Relaxed crystal structures

ThCuAsO (P4/nmm), relaxed in r2SCAN+rVV10:
{"group": "P4/nmm", "origin": 2, "cell": {"a": 3.955, "c": 8.401}, "sites": [["Th", "2c", 0.25, 0.25, 0.3387], ["Cu", "2a", 0.75, 0.25, 0], ["As", "2c", 0.25, 0.25, 0.8241], ["O", "2b", 0.75, 0.25, 0.5]]}

TiCuGeAs (P4/nmm), relaxed in r2SCAN+rVV10:
{"group": "P4/nmm", "origin": 2, "cell": {"a": 3.596, "c": 9.277}, "sites": [["Ti", "2c", 0.25, 0.25, 0.2779], ["Cu", "2a", 0.75, 0.25, 0], ["As", "2c", 0.25, 0.25, 0.8147], ["Ge", "2b", 0.75, 0.25, 0.5]]}

TiCuGeSb (P4/nmm), relaxed in r2SCAN+rVV10:
{"group": "P4/nmm", "origin": 2, "cell": {"a": 3.733, "c": 9.762}, "sites": [["Ti", "2c", 0.25, 0.25, 0.2927], ["Cu", "2a", 0.75, 0.25, 0], ["Sb", "2c", 0.25, 0.25, 0.8089], ["Ge", "2b", 0.75, 0.25, 0.5]]}

ZrCuGe2 (P4/nmm), relaxed in r2SCAN+rVV10:
{"group": "P4/nmm", "origin": 2, "cell": {"a": 3.777, "c": 9.161}, "sites": [["Zr", "2c", 0.25, 0.25, 0.2621], ["Cu", "2a", 0.75, 0.25, 0], ["Ge", "2c", 0.25, 0.25, 0.829], ["Ge", "2b", 0.75, 0.25, 0.5]]}

TiCuGe2 (P4/nmm), relaxed in r2SCAN+rVV10:
{"group": "P4/nmm", "origin": 2, "cell": {"a": 3.666, "c": 8.756}, "sites": [["Ti", "2c", 0.25, 0.25, 0.2658], ["Cu", "2a", 0.75, 0.25, 0], ["Ge", "2c", 0.25, 0.25, 0.8135], ["Ge", "2b", 0.75, 0.25, 0.5]]}

TiCuGaGe (P4/nmm), relaxed in r2SCAN+rVV10:
{"group": "P4/nmm", "origin": 2, "cell": {"a": 3.749, "c": 8.353}, "sites": [["Ti", "2c", 0.25, 0.25, 0.256], ["Cu", "2a", 0.75, 0.25, 0], ["Ga", "2c", 0.25, 0.25, 0.8113], ["Ge", "2b", 0.75, 0.25, 0.5]]}

TiCuGaAs (P4/nmm), relaxed in r2SCAN+rVV10:
{"group": "P4/nmm", "origin": 2, "cell": {"a": 3.778, "c": 8.402}, "sites": [["Ti", "2c", 0.25, 0.25, 0.2706], ["Cu", "2a", 0.75, 0.25, 0], ["Ga", "2c", 0.25, 0.25, 0.8205], ["As", "2b", 0.75, 0.25, 0.5]]}

MnCu (P4/nmm), relaxed in r2SCAN+rVV10:
{"group": "P4/nmm", "origin": 2, "cell": {"a": 3.778, "c": 7.164}, "sites": [["Cu", "2a", 0.75, 0.25, 0], ["Mn", "2b", 0.75, 0.25, 0.5], ["Mn", "2c", 0.25, 0.25, 0.241], ["Cu", "2c", 0.25, 0.25, 0.7617]]}

Mn2CuGa (P4/nmm), relaxed in r2SCAN+rVV10:
{"group": "P4/nmm", "origin": 2, "cell": {"a": 4.064, "c": 6.517}, "sites": [["Cu", "2a", 0.75, 0.25, 0], ["Mn", "2b", 0.75, 0.25, 0.5], ["Mn", "2c", 0.25, 0.25, 0.2416], ["Ga", "2c", 0.25, 0.25, 0.7702]]}

Mn2CuGe (P4/nmm), relaxed in r2SCAN+rVV10:
{"group": "P4/nmm", "origin": 2, "cell": {"a": 3.786, "c": 7.248}, "sites": [["Cu", "2a", 0.75, 0.25, 0], ["Mn", "2b", 0.75, 0.25, 0.5], ["Mn", "2c", 0.25, 0.25, 0.2489], ["Ge", "2c", 0.25, 0.25, 0.756]]}

Cu2MnGa (P4/nmm), relaxed in r2SCAN+rVV10:
{"group": "P4/nmm", "origin": 2, "cell": {"a": 3.892, "c": 6.784}, "sites": [["Cu", "2a", 0.75, 0.25, 0], ["Mn", "2b", 0.75, 0.25, 0.5], ["Cu", "2c", 0.25, 0.25, 0.2409], ["Ga", "2c", 0.25, 0.25, 0.7688]]}

Mn2CuAl (P4/nmm), relaxed in r2SCAN+rVV10:
{"group": "P4/nmm", "origin": 2, "cell": {"a": 3.946, "c": 6.797}, "sites": [["Cu", "2a", 0.75, 0.25, 0], ["Mn", "2b", 0.75, 0.25, 0.5], ["Mn", "2c", 0.25, 0.25, 0.2443], ["Al", "2c", 0.25, 0.25, 0.7682]]}

Mn2CuBe (P4/nmm), relaxed in r2SCAN+rVV10:
{"group": "P4/nmm", "origin": 2, "cell": {"a": 4.234, "c": 5.247}, "sites": [["Cu", "2a", 0.75, 0.25, 0], ["Mn", "2b", 0.75, 0.25, 0.5], ["Mn", "2c", 0.25, 0.25, 0.2565], ["Be", "2c", 0.25, 0.25, 0.7722]]}

Mn2CuGa (F-43m), relaxed in r2SCAN+rVV10:
{"group": "F-43m", "cell": {"a": 5.966}, "sites": [["Mn", "4a", 0, 0, 0], ["Mn", "4c", 0.25, 0.25, 0.25], ["Cu", "4b", 0.5, 0.5, 0.5], ["Ga", "4d", 0.75, 0.75, 0.75]]}
